Relaxed crystal structures

Mg5RuTe36O78 (P3), relaxed in r2SCAN:
{"group": "P3", "cell": {"a": 10.211, "c": 19.117}, "sites": [["Ru", "1a", 0, 0, 0.244], ["Mg", "1a", 0, 0, 0.7568], ["Mg", "1c", "2/3", "1/3", 0.5762], ["Mg", "1c", "2/3", "1/3", 0.09], ["Mg", "1b", "1/3", "2/3", 0.9106], ["Mg", "1b", "1/3", "2/3", 0.4228], ["Te", "3d", 0.0625, 0.2322, 0.9092], ["Te", "3d", 0.7274, 0.5651, 0.2422], ["Te", "3d", 0.3961, 0.8986, 0.5752], ["Te", "3d", 0.9327, 0.7661, 0.0918], ["Te", "3d", 0.605, 0.1014, 0.424], ["Te", "3d", 0.2708, 0.4347, 0.758], ["Te", "3d", 0.0804, 0.2371, 0.404], ["Te", "3d", 0.7502, 0.5713, 0.7375], ["Te", "3d", 0.4178, 0.9053, 0.0715], ["Te", "3d", 0.9166, 0.762, 0.5956], ["Te", "3d", 0.5835, 0.0952, 0.9291], ["Te", "3d", 0.2487, 0.4289, 0.2614], ["O", "1a", 0, 0, 0.4108], ["O", "1a", 0, 0, 0.5878], ["O", "1c", "2/3", "1/3", 0.7453], ["O", "1c", "2/3", "1/3", 0.9208], ["O", "1b", "1/3", "2/3", 0.0799], ["O", "1b", "1/3", "2/3", 0.2552], ["O", "3d", 0.0024, 0.2528, 0.553], ["O", "3d", 0.6684, 0.5864, 0.8863], ["O", "3d", 0.3384, 0.9181, 0.2175], ["O", "3d", 0.9968, 0.7484, 0.4449], ["O", "3d", 0.6643, 0.0807, 0.7805], ["O", "3d", 0.3322, 0.4122, 0.1147], ["O", "3d", 0.0517, 0.1919, 0.814], ["O", "3d", 0.7176, 0.5249, 0.1467], ["O", "3d", 0.3852, 0.8585, 0.48], ["O", "3d", 0.9366, 0.8002, 0.1886], ["O", "3d", 0.6161, 0.1409, 0.5194], ["O", "3d", 0.2813, 0.4745, 0.8533], ["O", "3d", 0.0572, 0.1825, 0.0723], ["O", "3d", 0.7211, 0.516, 0.4025], ["O", "3d", 0.3885, 0.8496, 0.7361], ["O", "3d", 0.9447, 0.8172, 0.9315], ["O", "3d", 0.6137, 0.1504, 0.2634], ["O", "3d", 0.2781, 0.4837, 0.5972], ["O", "3d", 0.1024, 0.8981, 0.3047], ["O", "3d", 0.7576, 0.2205, 0.6402], ["O", "3d", 0.4228, 0.5524, 0.9742], ["O", "3d", 0.9084, 0.1122, 0.693], ["O", "3d", 0.5757, 0.4457, 0.0262], ["O", "3d", 0.2414, 0.7805, 0.3591]]}

Mg6PdTe35O78 (P1), relaxed in r2SCAN:
{"group": "P1", "cell": {"a": 10.199, "b": 10.157, "c": 19.136, "alpha": 89.71, "beta": 89.73, "gamma": 120.03}, "sites": [["Pd", "1a", 0.9336, 0.7571, 0.0992], ["Mg", "1a", 0.0029, 0.0047, 0.2465], ["Mg", "1a", -0.0019, -0.0035, 0.7578], ["Mg", "1a", 0.6678, 0.3346, 0.5767], ["Mg", "1a", 0.6685, 0.338, 0.0869], ["Mg", "1a", 0.3291, 0.6614, 0.9106], ["Mg", "1a", 0.3376, 0.6711, 0.423], ["Te", "1a", 0.0579, 0.2272, 0.9095], ["Te", "1a", 0.7633, 0.8218, 0.9107], ["Te", "1a", 0.1644, 0.9302, 0.9108], ["Te", "1a", 0.7477, 0.5909, 0.2388], ["Te", "1a", 0.4435, 0.1798, 0.2395], ["Te", "1a", 0.842, 0.2835, 0.2394], ["Te", "1a", 0.3987, 0.9015, 0.5755], ["Te", "1a", 0.1026, 0.498, 0.5752], ["Te", "1a", 0.5045, 0.6048, 0.5755], ["Te", "1a", 0.2213, 0.1526, 0.0898], ["Te", "1a", 0.8256, 0.0408, 0.0915], ["Te", "1a", 0.6081, 0.1048, 0.424], ["Te", "1a", 0.9033, 0.5078, 0.4246], ["Te", "1a", 0.5008, 0.4006, 0.4242], ["Te", "1a", 0.2676, 0.4301, 0.758], ["Te", "1a", 0.5642, 0.833, 0.7587], ["Te", "1a", 0.1626, 0.7272, 0.7577], ["Te", "1a", 0.0878, 0.2432, 0.4034], ["Te", "1a", 0.763, 0.8469, 0.4054], ["Te", "1a", 0.1595, 0.9233, 0.4062], ["Te", "1a", 0.7477, 0.5699, 0.7377], ["Te", "1a", 0.4279, 0.1756, 0.7383], ["Te", "1a", 0.8206, 0.248, 0.7375], ["Te", "1a", 0.4102, 0.899, 0.0724], ["Te", "1a", 0.0814, 0.5086, 0.0707], ["Te", "1a", 0.4794, 0.5774, 0.0697], ["Te", "1a", 0.9181, 0.7621, 0.596], ["Te", "1a", 0.2395, 0.1562, 0.5968], ["Te", "1a", 0.8462, 0.083, 0.5958], ["Te", "1a", 0.5795, 0.0896, 0.9296], ["Te", "1a", 0.9046, 0.4892, 0.9259], ["Te", "1a", 0.5079, 0.4093, 0.9288], ["Te", "1a", 0.2586, 0.4387, 0.2611], ["Te", "1a", 0.5806, 0.833, 0.2623], ["Te", "1a", 0.1855, 0.759, 0.2638], ["O", "1a", 0.0049, 0.0044, 0.4135], ["O", "1a", 0.0014, 0.0006, 0.5882], ["O", "1a", 0.6641, 0.3304, 0.7457], ["O", "1a", 0.6624, 0.331, 0.9201], ["O", "1a", 0.3204, 0.6622, 0.0793], ["O", "1a", 0.3449, 0.6751, 0.2539], ["O", "1a", 0.0036, 0.2537, 0.5525], ["O", "1a", 0.75, 0.7508, 0.5526], ["O", "1a", 0.2531, 1.0007, 0.5525], ["O", "1a", 0.6622, 0.5813, 0.8844], ["O", "1a", 0.4091, 0.0774, 0.8877], ["O", "1a", 0.9122, 0.3254, 0.8871], ["O", "1a", 0.3426, 0.9296, 0.2209], ["O", "1a", 0.0904, 0.4265, 0.2178], ["O", "1a", 0.5996, 0.681, 0.2172], ["O", "1a", 1.0035, 0.7516, 0.4495], ["O", "1a", 0.2573, 0.2561, 0.4465], ["O", "1a", 0.7513, 0.0043, 0.4487], ["O", "1a", 0.6626, 0.0773, 0.7805], ["O", "1a", 0.9167, 0.5805, 0.7797], ["O", "1a", 0.4129, 0.3309, 0.7817], ["O", "1a", 0.3247, 0.4061, 0.113], ["O", "1a", 0.5764, 0.9074, 0.1165], ["O", "1a", 0.0709, 0.6679, 0.1136], ["O", "1a", 0.0475, 0.1878, 0.8142], ["O", "1a", 0.8067, 0.8547, 0.8156], ["O", "1a", 0.1351, 0.9417, 0.8155], ["O", "1a", 0.7427, 0.5551, 0.14], ["O", "1a", 0.479, 0.2005, 0.1439], ["O", "1a", 0.8139, 0.2919, 0.1442], ["O", "1a", 0.3895, 0.8628, 0.4803], ["O", "1a", 0.1445, 0.5291, 0.4799], ["O", "1a", 0.478, 0.6187, 0.4801], ["O", "1a", 0.9424, 0.7915, 0.1978], ["O", "1a", 0.1878, 0.128, 0.1855], ["O", "1a", 0.8551, 0.0415, 0.1871], ["O", "1a", 0.6171, 0.1444, 0.5191], ["O", "1a", 0.8616, 0.4753, 0.5198], ["O", "1a", 0.5273, 0.3865, 0.5195], ["O", "1a", 0.2762, 0.4693, 0.853], ["O", "1a", 0.5221, 0.8026, 0.8538], ["O", "1a", 0.1886, 0.7117, 0.8528], ["O", "1a", 0.0471, 0.1727, 0.0694], ["O", "1a", 0.8083, 0.8478, 0.0734], ["O", "1a", 0.1189, 0.9365, 0.0669], ["O", "1a", 0.7267, 0.5219, 0.4033], ["O", "1a", 0.4881, 0.2102, 0.4014], ["O", "1a", 0.7994, 0.2829, 0.4016], ["O", "1a", 0.388, 0.8475, 0.7363], ["O", "1a", 0.1482, 0.5358, 0.7353], ["O", "1a", 0.4589, 0.6079, 0.7361], ["O", "1a", 0.9378, 0.8047, 0.9343], ["O", "1a", 0.1773, 0.1213, 0.9313], ["O", "1a", 0.8681, 0.048, 0.9324], ["O", "1a", 0.6191, 0.1638, 0.2623], ["O", "1a", 0.8611, 0.4769, 0.26], ["O", "1a", 0.5516, 0.404, 0.2527], ["O", "1a", 0.2795, 0.4839, 0.5968], ["O", "1a", 0.5185, 0.7962, 0.5975], ["O", "1a", 0.2076, 0.7234, 0.5973], ["O", "1a", 0.0955, 0.8917, 0.3089], ["O", "1a", 0.1174, 0.2088, 0.3065], ["O", "1a", 0.8029, 0.9175, 0.3091], ["O", "1a", 0.7578, 0.2203, 0.6404], ["O", "1a", 0.7781, 0.5362, 0.6404], ["O", "1a", 0.463, 0.2424, 0.641], ["O", "1a", 0.416, 0.5481, 0.9732], ["O", "1a", 0.4427, 0.866, 0.975], ["O", "1a", 0.1231, 0.5726, 0.9726], ["O", "1a", 0.909, 0.112, 0.6931], ["O", "1a", 0.8857, 0.7953, 0.6932], ["O", "1a", 0.2026, 0.0876, 0.6936], ["O", "1a", 0.5725, 0.4452, 0.0257], ["O", "1a", 0.5554, 0.1276, 0.0263], ["O", "1a", 0.8651, 0.4318, 0.0244], ["O", "1a", 0.2496, 0.786, 0.3605], ["O", "1a", 0.2258, 0.4693, 0.3585], ["O", "1a", 0.5431, 0.7614, 0.3595]]}

Mg6MoTe35O78 (P1), relaxed in r2SCAN:
{"group": "P1", "cell": {"a": 10.189, "b": 10.196, "c": 19.156, "alpha": 89.54, "beta": 89.75, "gamma": 119.87}, "sites": [["Mo", "1a", 0.9378, 0.7724, 0.1034], ["Mg", "1a", 0.0061, 0.0112, 0.2463], ["Mg", "1a", -0.0036, -0.0054, 0.7576], ["Mg", "1a", 0.6672, 0.334, 0.577], ["Mg", "1a", 0.6684, 0.3417, 0.0881], ["Mg", "1a", 0.3267, 0.6588, 0.9095], ["Mg", "1a", 0.3381, 0.6715, 0.4236], ["Te", "1a", 0.055, 0.2248, 0.9079], ["Te", "1a", 0.7618, 0.8211, 0.9109], ["Te", "1a", 0.1624, 0.9302, 0.9108], ["Te", "1a", 0.7366, 0.5793, 0.2419], ["Te", "1a", 0.4381, 0.1736, 0.2396], ["Te", "1a", 0.8392, 0.2813, 0.2403], ["Te", "1a", 0.3977, 0.8992, 0.5757], ["Te", "1a", 0.103, 0.4975, 0.5755], ["Te", "1a", 0.5051, 0.6046, 0.5756], ["Te", "1a", 0.2275, 0.1656, 0.0891], ["Te", "1a", 0.8277, 0.0513, 0.0894], ["Te", "1a", 0.6078, 0.1068, 0.4243], ["Te", "1a", 0.9023, 0.5078, 0.425], ["Te", "1a", 0.4999, 0.4009, 0.4247], ["Te", "1a", 0.2687, 0.4308, 0.7577], ["Te", "1a", 0.5632, 0.8322, 0.7587], ["Te", "1a", 0.1618, 0.7265, 0.758], ["Te", "1a", 0.0888, 0.2475, 0.4035], ["Te", "1a", 0.764, 0.8489, 0.405], ["Te", "1a", 0.1573, 0.9251, 0.4073], ["Te", "1a", 0.7462, 0.5676, 0.7377], ["Te", "1a", 0.4281, 0.1759, 0.7386], ["Te", "1a", 0.8202, 0.2458, 0.7371], ["Te", "1a", 0.4105, 0.9045, 0.0711], ["Te", "1a", 0.0785, 0.5063, 0.066], ["Te", "1a", 0.4789, 0.5899, 0.0715], ["Te", "1a", 0.9175, 0.7623, 0.5964], ["Te", "1a", 0.2382, 0.1541, 0.5972], ["Te", "1a", 0.8452, 0.0832, 0.5954], ["Te", "1a", 0.5761, 0.0883, 0.9284], ["Te", "1a", 0.895, 0.4791, 0.9235], ["Te", "1a", 0.5065, 0.4143, 0.9323], ["Te", "1a", 0.2565, 0.4397, 0.2607], ["Te", "1a", 0.5816, 0.8338, 0.2622], ["Te", "1a", 0.1878, 0.7604, 0.2658], ["O", "1a", 0.0049, 0.0056, 0.413], ["O", "1a", 0, -0.0009, 0.5883], ["O", "1a", 0.6639, 0.3294, 0.7454], ["O", "1a", 0.6616, 0.3306, 0.919], ["O", "1a", 0.3224, 0.6673, 0.0775], ["O", "1a", 0.3419, 0.6765, 0.2546], ["O", "1a", 0.004, 0.2534, 0.553], ["O", "1a", 0.7493, 0.7502, 0.5525], ["O", "1a", 0.2521, 0.9991, 0.5533], ["O", "1a", 0.6609, 0.582, 0.8856], ["O", "1a", 0.4074, 0.0784, 0.8861], ["O", "1a", 0.9071, 0.3215, 0.8819], ["O", "1a", 0.3427, 0.9292, 0.2207], ["O", "1a", 0.087, 0.4291, 0.2197], ["O", "1a", 0.5951, 0.6793, 0.2178], ["O", "1a", 1.001, 0.7517, 0.4489], ["O", "1a", 0.2566, 0.2563, 0.4465], ["O", "1a", 0.7519, 0.0054, 0.4477], ["O", "1a", 0.6614, 0.0762, 0.7798], ["O", "1a", 0.9153, 0.5788, 0.7803], ["O", "1a", 0.413, 0.3314, 0.7807], ["O", "1a", 0.3302, 0.4219, 0.1176], ["O", "1a", 0.5781, 0.9108, 0.1133], ["O", "1a", 0.0669, 0.6784, 0.0898], ["O", "1a", 0.0461, 0.1859, 0.8129], ["O", "1a", 0.8056, 0.8537, 0.816], ["O", "1a", 0.1318, 0.9394, 0.8157], ["O", "1a", 0.7471, 0.5563, 0.1437], ["O", "1a", 0.4796, 0.1991, 0.1447], ["O", "1a", 0.8127, 0.2949, 0.1454], ["O", "1a", 0.39, 0.8623, 0.4807], ["O", "1a", 0.1448, 0.5284, 0.4802], ["O", "1a", 0.4782, 0.6186, 0.4803], ["O", "1a", 0.9478, 0.8106, 0.1953], ["O", "1a", 0.193, 0.14, 0.1855], ["O", "1a", 0.8547, 0.0433, 0.1848], ["O", "1a", 0.617, 0.1448, 0.5193], ["O", "1a", 0.8609, 0.4751, 0.52], ["O", "1a", 0.5268, 0.3866, 0.5198], ["O", "1a", 0.277, 0.468, 0.8527], ["O", "1a", 0.5202, 0.8015, 0.8536], ["O", "1a", 0.1887, 0.7123, 0.8528], ["O", "1a", 0.0502, 0.1835, 0.0692], ["O", "1a", 0.8147, 0.859, 0.0706], ["O", "1a", 0.1267, 0.9538, 0.0683], ["O", "1a", 0.7256, 0.5217, 0.4035], ["O", "1a", 0.4876, 0.2115, 0.4021], ["O", "1a", 0.7992, 0.284, 0.402], ["O", "1a", 0.3869, 0.8469, 0.7358], ["O", "1a", 0.1488, 0.5367, 0.7356], ["O", "1a", 0.4594, 0.6084, 0.736], ["O", "1a", 0.9369, 0.8053, 0.936], ["O", "1a", 0.1748, 0.1206, 0.9304], ["O", "1a", 0.8658, 0.0471, 0.9318], ["O", "1a", 0.6164, 0.1618, 0.2632], ["O", "1a", 0.8551, 0.4712, 0.2634], ["O", "1a", 0.5437, 0.3992, 0.2549], ["O", "1a", 0.2799, 0.4834, 0.597], ["O", "1a", 0.5179, 0.7944, 0.5977], ["O", "1a", 0.2068, 0.7217, 0.5971], ["O", "1a", 0.1, 0.8965, 0.3095], ["O", "1a", 0.1164, 0.2116, 0.3067], ["O", "1a", 0.8028, 0.9183, 0.3081], ["O", "1a", 0.7572, 0.2194, 0.64], ["O", "1a", 0.7778, 0.5357, 0.6406], ["O", "1a", 0.4619, 0.2406, 0.641], ["O", "1a", 0.4157, 0.5494, 0.9743], ["O", "1a", 0.4386, 0.8679, 0.9737], ["O", "1a", 0.1217, 0.5558, 0.9689], ["O", "1a", 0.9064, 0.1089, 0.6927], ["O", "1a", 0.8836, 0.7934, 0.6934], ["O", "1a", 0.2014, 0.0864, 0.6938], ["O", "1a", 0.5778, 0.4507, 0.0269], ["O", "1a", 0.5503, 0.1276, 0.0249], ["O", "1a", 0.8621, 0.4142, 0.0217], ["O", "1a", 0.2498, 0.785, 0.3614], ["O", "1a", 0.2255, 0.4695, 0.359], ["O", "1a", 0.5433, 0.7632, 0.3593]]}

Mg4InTe30O65 (R-3), relaxed in r2SCAN:
{"group": "R-3", "cell": {"a": 10.257, "c": 95.792}, "sites": [["Mg", "6c", 0, 0, 0.0486], ["Mg", "6c", 0, 0, 0.1512], ["Mg", "6c", 0, 0, 0.2488], ["Mg", "6c", 0, 0, 0.3513], ["In", "6c", 0, 0, 0.4492], ["Te", "18f", 0.0602, 0.2302, 0.2183], ["Te", "18f", 0.0619, 0.2308, 0.0182], ["Te", "18f", 0.0618, 0.2312, 0.6183], ["Te", "18f", 0.0615, 0.2324, 0.4177], ["Te", "18f", 0.064, 0.2316, 0.8183], ["Te", "18f", 0.0815, 0.2348, 0.1191], ["Te", "18f", 0.0844, 0.2376, 0.3192], ["Te", "18f", 0.0836, 0.2395, 0.5185], ["Te", "18f", 0.0845, 0.2376, 0.719], ["Te", "18f", 0.0845, 0.238, 0.9193], ["O", "6c", 0, 0, 0.0824], ["O", "6c", 0, 0, 0.117], ["O", "6c", 0, 0, 0.2826], ["O", "6c", 0, 0, 0.3177], ["O", "6c", 0, 0, 0.4829], ["O", "18f", 0.0004, 0.2545, 0.4898], ["O", "18f", 0.0022, 0.2535, 0.8894], ["O", "18f", 0.004, 0.2533, 0.6892], ["O", "18f", 0.0045, 0.2539, 0.2894], ["O", "18f", 0.0048, 0.2555, 0.0889], ["O", "18f", 0.0513, 0.1948, 0.437], ["O", "18f", 0.0517, 0.1912, 0.6373], ["O", "18f", 0.052, 0.1916, 0.0372], ["O", "18f", 0.0533, 0.1911, 0.8373], ["O", "18f", 0.0528, 0.1924, 0.2374], ["O", "18f", 0.0545, 0.1823, 0.786], ["O", "18f", 0.0548, 0.1822, 0.3862], ["O", "18f", 0.0548, 0.1821, 0.5862], ["O", "18f", 0.0548, 0.1823, 0.9862], ["O", "18f", 0.0565, 0.1831, 0.1862], ["O", "18f", 0.0915, 0.8867, 0.5382], ["O", "18f", 0.0922, 0.888, 0.3386], ["O", "18f", 0.0923, 0.8887, 0.7385], ["O", "18f", 0.0924, 0.8903, 0.1384], ["O", "18f", 0.0933, 0.8894, 0.9387]]}

TlMg4Te30O65 (R3), no spin, relaxed in r2SCAN:
{"group": "R3", "cell": {"a": 10.272, "c": 96.789}, "sites": [["Tl", "3a", 0, 0, 0.0481], ["Tl", "3a", 0, 0, 0.1513], ["Mg", "3a", 0, 0, 0.2486], ["Mg", "3a", 0, 0, 0.4491], ["Mg", "3a", 0, 0, 0.6477], ["Mg", "3a", 0, 0, 0.8492], ["Mg", "3a", 0, 0, 0.3506], ["Mg", "3a", 0, 0, 0.5516], ["Mg", "3a", 0, 0, 0.7518], ["Mg", "3a", 0, 0, 0.9508], ["Te", "9b", 0.9408, 0.7672, 0.1827], ["Te", "9b", 0.9349, 0.7698, 0.3803], ["Te", "9b", 0.9392, 0.7696, 0.5815], ["Te", "9b", 0.9361, 0.7696, 0.7822], ["Te", "9b", 0.9417, 0.7706, 0.9808], ["Te", "9b", 0.0578, 0.2376, 0.0175], ["Te", "9b", 0.0618, 0.2305, 0.2184], ["Te", "9b", 0.0584, 0.229, 0.4193], ["Te", "9b", 0.0625, 0.2307, 0.6176], ["Te", "9b", 0.0599, 0.2291, 0.819], ["Te", "9b", 0.9005, 0.7577, 0.0812], ["Te", "9b", 0.9165, 0.7628, 0.2803], ["Te", "9b", 0.918, 0.7659, 0.4808], ["Te", "9b", 0.9233, 0.7643, 0.6792], ["Te", "9b", 0.9149, 0.7626, 0.8812], ["Te", "9b", 0.0826, 0.2393, 0.1188], ["Te", "9b", 0.0904, 0.2384, 0.3181], ["Te", "9b", 0.0844, 0.2378, 0.5198], ["Te", "9b", 0.0613, 0.2278, 0.7206], ["Te", "9b", 0.0861, 0.2379, 0.919], ["O", "3a", 0, 0, 0.0828], ["O", "3a", 0, 0, 0.2815], ["O", "3a", 0, 0, 0.4829], ["O", "3a", 0, 0, 0.68], ["O", "3a", 0, 0, 0.8824], ["O", "3a", 0, 0, 0.1182], ["O", "3a", 0, 0, 0.3163], ["O", "3a", 0, 0, 0.5182], ["O", "3a", 0, 0, 0.7187], ["O", "3a", 0, 0, 0.9173], ["O", "9b", 1.0021, 0.7486, 0.1108], ["O", "9b", 0.9895, 0.7447, 0.3092], ["O", "9b", 0.9941, 0.7455, 0.5118], ["O", "9b", 1.0329, 0.7655, 0.7115], ["O", "9b", 0.9951, 0.7461, 0.9104], ["O", "9b", -0.0042, 0.2541, 0.0926], ["O", "9b", 0.0047, 0.2532, 0.2883], ["O", "9b", -0.0012, 0.2512, 0.4897], ["O", "9b", 0.0093, 0.2492, 0.6854], ["O", "9b", 0.006, 0.2536, 0.8893], ["O", "9b", 0.9502, 0.7971, 0.1635], ["O", "9b", 0.9752, 0.8186, 0.3616], ["O", "9b", 0.9474, 0.8073, 0.5626], ["O", "9b", 0.9471, 0.8092, 0.7636], ["O", "9b", 0.9484, 0.8087, 0.9619], ["O", "9b", 0.0565, 0.2499, 0.0366], ["O", "9b", 0.0509, 0.1901, 0.2371], ["O", "9b", 0.0532, 0.1929, 0.4383], ["O", "9b", 0.0519, 0.1915, 0.6363], ["O", "9b", 0.0503, 0.1919, 0.8379], ["O", "9b", 0.9479, 0.8204, 0.0157], ["O", "9b", 0.9457, 0.8184, 0.2138], ["O", "9b", 0.9476, 0.8176, 0.4154], ["O", "9b", 0.945, 0.8181, 0.6131], ["O", "9b", 0.9463, 0.8178, 0.8149], ["O", "9b", 0.0531, 0.1813, 0.1861], ["O", "9b", 0.0506, 0.1795, 0.3851], ["O", "9b", 0.0543, 0.182, 0.5857], ["O", "9b", 0.0553, 0.1824, 0.787], ["O", "9b", 0.0522, 0.1807, 0.9852], ["O", "9b", 0.9594, 0.1831, 0.0644], ["O", "9b", 0.9047, 0.1097, 0.2609], ["O", "9b", 0.914, 0.1148, 0.4619], ["O", "9b", 0.8895, 0.0952, 0.6595], ["O", "9b", 0.9068, 0.1116, 0.8618], ["O", "9b", 0.0881, 0.8773, 0.1384], ["O", "9b", 0.0852, 0.8811, 0.3371], ["O", "9b", 0.0944, 0.8904, 0.539], ["O", "9b", 0.0892, 0.8918, 0.7397], ["O", "9b", 0.0898, 0.8863, 0.9381]]}
